Relaxed structures from a DFT study of the Σ17 (334)[1-10] symmetric tilt grain boundary in fcc Cu

They can include metastable forms and reference structures, such as a clean host or a free molecule. Learned potentials proposed many of the starting structures, and made any amorphous part.

One form of the boundary (Cu82), relaxed in r2SCAN:
82
Lattice="2.5284 0 0 0 14.7428 0 0 0 25.2718" pbc="T T T"
Cu 1.896 11.631 0.206
Cu 0.632 5.201 0.391
Cu 1.896 7.343 0.404
Cu 0.632 9.481 0.408
Cu 1.896 3.082 0.749
Cu 0.632 0.877 1.331
Cu 1.896 13.469 1.808
Cu 0.632 11.308 2.317
Cu 0.632 7.022 2.517
Cu 1.896 9.161 2.521
Cu 1.896 4.881 2.556
Cu 0.632 2.721 2.944
Cu 1.896 0.529 3.467
Cu 0.632 13.112 4.038
Cu 1.896 10.959 4.465
Cu 1.896 6.659 4.632
Cu 0.632 8.802 4.63
Cu 0.632 4.514 4.699
Cu 1.896 2.347 5.1
Cu 0.632 0.245 5.627
Cu 1.896 12.71 6.288
Cu 0.632 10.495 6.611
Cu 0.632 6.182 6.741
Cu 1.896 8.323 6.729
Cu 1.896 4.045 6.792
Cu 1.896 1.597 7.505
Cu 0.632 14.221 7.858
Cu 0.632 11.903 8.638
Cu 0.632 3.363 8.766
Cu 1.896 5.531 8.837
Cu 0.632 7.674 8.823
Cu 1.896 9.813 8.78
Cu 0.632 1.024 9.829
Cu 1.896 13.642 9.854
Cu 1.896 2.907 10.777
Cu 0.632 4.99 10.925
Cu 1.896 7.102 10.92
Cu 0.632 9.249 10.89
Cu 1.896 11.422 11.038
Cu 0.632 13.538 11.88
Cu 1.896 0.935 12.194
Cu 0.632 3.112 12.842
Cu 1.896 5.262 13.044
Cu 0.632 7.399 13.039
Cu 1.896 9.542 13.027
Cu 0.632 11.66 13.385
Cu 1.896 13.865 13.967
Cu 0.632 1.274 14.444
Cu 1.896 3.435 14.953
Cu 0.632 5.582 15.157
Cu 1.896 7.721 15.153
Cu 0.632 9.862 15.192
Cu 1.896 12.022 15.58
Cu 0.632 14.214 16.103
Cu 1.896 1.631 16.674
Cu 0.632 3.784 17.101
Cu 1.896 5.941 17.266
Cu 0.632 8.084 17.268
Cu 1.896 10.229 17.335
Cu 0.632 12.396 17.736
Cu 1.896 14.498 18.263
Cu 0.632 2.033 18.924
Cu 1.896 4.247 19.247
Cu 0.632 6.42 19.365
Cu 1.896 8.561 19.377
Cu 0.632 10.698 19.428
Cu 0.632 13.146 20.14
Cu 1.896 0.522 20.494
Cu 1.896 2.84 21.274
Cu 0.632 4.93 21.416
Cu 1.896 11.38 21.402
Cu 1.896 7.069 21.458
Cu 0.632 9.211 21.473
Cu 0.632 1.101 22.49
Cu 1.896 13.718 22.465
Cu 0.632 11.835 23.413
Cu 1.896 5.494 23.526
Cu 0.632 7.64 23.556
Cu 1.896 9.753 23.561
Cu 0.632 3.321 23.674
Cu 1.896 1.204 24.516
Cu 0.632 13.808 24.83

One form of the boundary (Cu80), relaxed in r2SCAN:
80
Lattice="2.5284 0 0 0 14.7428 0 0 0 24.7146" pbc="T T T"
Cu 1.264 10.22 0.321
Cu 1.264 5.893 0.428
Cu 0 8.052 0.415
Cu 0 3.729 0.662
Cu 1.264 1.565 1.124
Cu 0 14.14 1.716
Cu 1.264 11.991 2.152
Cu 0 9.817 2.415
Cu 0 5.492 2.512
Cu 1.264 7.652 2.482
Cu 1.264 3.325 2.83
Cu 0 1.225 3.342
Cu 1.264 13.716 3.991
Cu 0 11.505 4.342
Cu 0 7.153 4.541
Cu 1.264 9.319 4.502
Cu 1.264 4.998 4.57
Cu 1.264 2.552 5.241
Cu 0 0.442 5.608
Cu 0 12.878 6.394
Cu 0 4.302 6.529
Cu 1.264 10.797 6.549
Cu 1.264 6.494 6.586
Cu 0 8.66 6.576
Cu 0 1.965 7.61
Cu 1.264 14.59 7.637
Cu 1.264 3.852 8.539
Cu 0 5.934 8.631
Cu 1.264 8.061 8.631
Cu 0 10.234 8.676
Cu 1.264 12.424 8.873
Cu 0 14.585 9.697
Cu 1.264 1.963 10.04
Cu 0 4.143 10.597
Cu 1.264 6.313 10.704
Cu 0 8.475 10.707
Cu 1.264 10.642 10.83
Cu 0 12.764 11.25
Cu 1.264 0.215 11.844
Cu 0 2.351 12.294
Cu 1.264 4.523 12.678
Cu 0 6.69 12.773
Cu 1.264 8.85 12.785
Cu 0 11.013 13.02
Cu 1.264 13.178 13.481
Cu 0 0.603 14.073
Cu 1.264 2.752 14.509
Cu 0 4.925 14.773
Cu 1.264 7.091 14.839
Cu 0 9.25 14.869
Cu 1.264 11.417 15.187
Cu 0 13.517 15.699
Cu 1.264 1.027 16.348
Cu 0 3.238 16.7
Cu 1.264 5.424 16.859
Cu 0 7.59 16.899
Cu 1.264 9.745 16.927
Cu 1.264 12.191 17.598
Cu 0 14.301 17.965
Cu 0 1.865 18.751
Cu 1.264 3.946 18.906
Cu 0 6.083 18.933
Cu 1.264 8.249 18.943
Cu 0 10.441 18.886
Cu 1.264 0.153 19.994
Cu 0 12.777 19.967
Cu 1.264 10.891 20.896
Cu 0 4.509 21.033
Cu 1.264 6.682 20.989
Cu 0 8.809 20.988
Cu 1.264 2.319 21.231
Cu 0 0.158 22.054
Cu 1.264 12.78 22.397
Cu 0 10.599 22.954
Cu 0 6.267 23.064
Cu 1.264 8.43 23.061
Cu 1.264 4.101 23.187
Cu 0 1.979 23.607
Cu 1.264 14.527 24.202
Cu 0 12.392 24.651

One form of the boundary (Cu82), relaxed in r2SCAN:
82
Lattice="2.5284 0 0 0 14.7428 0 0 0 25.188" pbc="T T T"
Cu 0.76 7.991 0.488
Cu 2.017 5.849 0.68
Cu 0.741 3.703 1.05
Cu 2.366 1.481 1.551
Cu 1.148 14.087 1.629
Cu 2.423 11.933 1.758
Cu 1.154 9.757 2.138
Cu 2.199 7.567 2.613
Cu 0.906 5.412 2.825
Cu 2.181 3.23 3.301
Cu 1.038 1.09 3.696
Cu 2.349 13.677 3.728
Cu 1.094 11.51 3.861
Cu 2.33 9.316 4.392
Cu 0.992 7.189 4.751
Cu 2.231 5.028 4.914
Cu 0.998 2.859 5.647
Cu 2.305 0.677 5.818
Cu 1.067 13.278 5.825
Cu 2.329 11.17 5.929
Cu 1.028 9.223 6.819
Cu 2.254 7.099 6.873
Cu 0.977 4.991 6.957
Cu 1.059 1.105 7.932
Cu 1.063 11.601 7.937
Cu 2.342 13.733 7.91
Cu 2.289 3.193 8.044
Cu 2.206 5.557 8.959
Cu 0.95 7.701 8.953
Cu 2.259 9.814 9.105
Cu 2.366 12.16 9.972
Cu 1.13 14.302 9.998
Cu 2.386 1.684 10.075
Cu 1.073 3.816 10.263
Cu 0.815 6.16 10.986
Cu 2.087 8.293 11.093
Cu 0.895 10.428 11.342
Cu 1.239 12.768 12.027
Cu 2.516 0.152 12.11
Cu 1.247 2.29 12.223
Cu 2.465 4.457 12.488
Cu 1.769 6.752 13.082
Cu 0.512 8.894 13.274
Cu 1.788 11.04 13.644
Cu 0.163 13.261 14.145
Cu 1.38 0.655 14.223
Cu 0.105 2.81 14.352
Cu 1.375 4.986 14.732
Cu 0.329 7.176 15.207
Cu 1.623 9.331 15.419
Cu 0.347 11.513 15.895
Cu 0.179 1.066 16.322
Cu 1.491 13.652 16.29
Cu 1.434 3.233 16.455
Cu 0.198 5.426 16.986
Cu 1.536 7.554 17.345
Cu 0.298 9.714 17.508
Cu 1.53 11.883 18.241
Cu 1.462 1.465 18.419
Cu 0.223 14.066 18.412
Cu 0.199 3.573 18.523
Cu 1.5 5.519 19.413
Cu 0.275 7.644 19.468
Cu 1.551 9.752 19.551
Cu 0.187 1.01 20.504
Cu 1.465 3.142 20.531
Cu 1.469 13.638 20.526
Cu 0.24 11.55 20.638
Cu 1.578 7.042 21.547
Cu 0.322 9.186 21.553
Cu 0.269 4.929 21.699
Cu 1.398 0.44 22.592
Cu 0.162 2.583 22.566
Cu 0.142 13.059 22.669
Cu 1.455 10.927 22.857
Cu 1.713 8.583 23.58
Cu 0.442 6.45 23.687
Cu 1.634 4.315 23.936
Cu 1.29 1.975 24.621
Cu 0.013 14.591 24.704
Cu 1.282 12.453 24.817
Cu 0.064 10.286 25.082

The cleaved cell (Cu82), relaxed in r2SCAN:
82
Lattice="2.5284 0 0 0 14.7428 0 0 0 38.2718" pbc="T T F"
Cu 0.634 12.815 6.857
Cu 1.898 0.186 7.164
Cu 0.634 2.311 7.527
Cu 1.898 4.44 7.837
Cu 0.634 6.577 8.074
Cu 1.898 8.727 8.271
Cu 0.634 10.9 8.473
Cu 1.898 13.085 8.914
Cu 0.634 0.543 9.301
Cu 1.898 2.708 9.666
Cu 0.634 4.863 9.968
Cu 1.898 7.019 10.183
Cu 0.634 9.19 10.365
Cu 1.898 11.348 10.658
Cu 0.634 13.532 11.042
Cu 1.898 0.972 11.454
Cu 0.634 3.133 11.825
Cu 1.898 5.284 12.114
Cu 0.634 7.437 12.298
Cu 1.898 9.594 12.484
Cu 0.634 11.771 12.795
Cu 1.898 13.958 13.183
Cu 0.634 1.401 13.625
Cu 1.898 3.549 14.009
Cu 0.634 5.694 14.265
Cu 1.898 7.844 14.419
Cu 0.634 10.005 14.589
Cu 1.898 12.197 14.92
Cu 0.634 14.388 15.327
Cu 1.898 1.814 15.838
Cu 0.634 3.957 16.211
Cu 1.898 6.107 16.413
Cu 0.634 8.26 16.529
Cu 1.898 10.424 16.669
Cu 0.634 12.619 17.035
Cu 1.898 14.73 17.492
Cu 0.634 2.241 18.095
Cu 1.898 4.442 18.407
Cu 0.634 6.609 18.547
Cu 1.898 8.76 18.623
Cu 0.634 10.916 18.708
Cu 0.634 13.396 19.407
Cu 1.898 0.775 19.726
Cu 1.898 3.077 20.483
Cu 0.634 5.151 20.627
Cu 1.898 11.614 20.641
Cu 1.898 7.269 20.664
Cu 0.634 9.417 20.692
Cu 0.634 1.364 21.741
Cu 1.898 13.981 21.713
Cu 0.634 12.083 22.621
Cu 1.898 9.991 22.738
Cu 1.898 5.7 22.78
Cu 0.634 7.861 22.754
Cu 0.634 3.528 22.986
Cu 1.898 1.395 23.788
Cu 0.634 14.005 24.076
Cu 1.898 11.8 24.655
Cu 0.634 9.628 24.821
Cu 1.898 7.476 24.861
Cu 0.634 5.324 24.959
Cu 1.898 3.21 25.366
Cu 0.634 1.022 25.9
Cu 1.898 13.615 26.291
Cu 0.634 11.42 26.721
Cu 1.898 9.255 26.909
Cu 0.634 7.104 26.971
Cu 1.898 4.957 27.171
Cu 0.634 2.801 27.583
Cu 1.898 0.639 28.059
Cu 0.634 13.206 28.447
Cu 1.898 11.018 28.813
Cu 0.634 8.85 28.997
Cu 1.898 6.698 29.09
Cu 0.634 4.528 29.339
Cu 1.898 2.369 29.814
Cu 0.634 0.217 30.201
Cu 1.898 12.791 30.576
Cu 0.634 10.615 30.905
Cu 1.898 8.456 31.082
Cu 0.634 6.334 31.213
Cu 1.898 4.236 31.415

The cleaved cell (Cu82), relaxed in r2SCAN:
82
Lattice="2.5284 0 0 0 14.7428 0 0 0 38.2718" pbc="T T F"
Cu 1.929 0.212 6.842
Cu 0.665 2.314 7.142
Cu 1.929 4.428 7.461
Cu 0.665 6.56 7.698
Cu 1.929 8.707 7.904
Cu 0.665 10.869 8.152
Cu 1.929 13.043 8.428
Cu 0.665 0.482 8.905
Cu 1.929 2.671 9.286
Cu 0.665 4.827 9.591
Cu 1.929 6.981 9.808
Cu 0.665 9.144 10.005
Cu 1.929 11.324 10.26
Cu 0.665 13.487 10.628
Cu 1.929 0.926 11.051
Cu 0.665 3.092 11.445
Cu 1.929 5.244 11.734
Cu 0.665 7.397 11.926
Cu 1.929 9.56 12.105
Cu 0.665 11.732 12.397
Cu 1.929 13.913 12.78
Cu 0.665 1.351 13.227
Cu 1.929 3.503 13.625
Cu 0.665 5.648 13.885
Cu 1.929 7.801 14.042
Cu 0.665 9.963 14.204
Cu 1.929 12.151 14.522
Cu 0.665 14.338 14.932
Cu 1.929 1.761 15.444
Cu 0.665 3.905 15.827
Cu 1.929 6.057 16.032
Cu 0.665 8.211 16.149
Cu 1.929 10.377 16.282
Cu 0.665 12.566 16.643
Cu 1.929 14.674 17.1
Cu 0.665 2.187 17.707
Cu 1.929 4.393 18.016
Cu 0.665 6.561 18.164
Cu 1.929 8.712 18.242
Cu 0.665 10.864 18.324
Cu 0.665 13.336 19.019
Cu 1.929 0.712 19.334
Cu 1.929 3.018 20.081
Cu 0.665 5.092 20.236
Cu 1.929 7.215 20.282
Cu 0.665 9.362 20.315
Cu 1.929 11.557 20.259
Cu 0.665 1.308 21.344
Cu 1.929 13.923 21.332
Cu 0.665 12.021 22.241
Cu 1.929 5.638 22.384
Cu 0.665 7.798 22.377
Cu 1.929 9.927 22.364
Cu 0.665 3.466 22.592
Cu 1.929 1.329 23.391
Cu 0.665 13.941 23.696
Cu 1.929 11.739 24.279
Cu 1.929 7.417 24.486
Cu 0.665 9.569 24.45
Cu 0.665 5.269 24.559
Cu 1.929 3.152 24.966
Cu 0.665 0.964 25.504
Cu 1.929 13.554 25.913
Cu 0.665 11.366 26.351
Cu 1.929 9.2 26.54
Cu 0.665 7.048 26.598
Cu 1.929 4.906 26.767
Cu 0.665 2.751 27.183
Cu 1.929 0.572 27.662
Cu 0.665 13.159 28.083
Cu 1.929 10.966 28.442
Cu 0.665 8.8 28.63
Cu 1.929 6.651 28.715
Cu 0.665 4.505 28.947
Cu 1.929 2.325 29.352
Cu 0.665 0.15 29.87
Cu 1.929 12.724 30.213
Cu 0.665 10.55 30.535
Cu 1.929 8.39 30.717
Cu 0.665 6.26 30.828
Cu 1.929 4.155 31.1
Cu 0.665 2.066 31.429
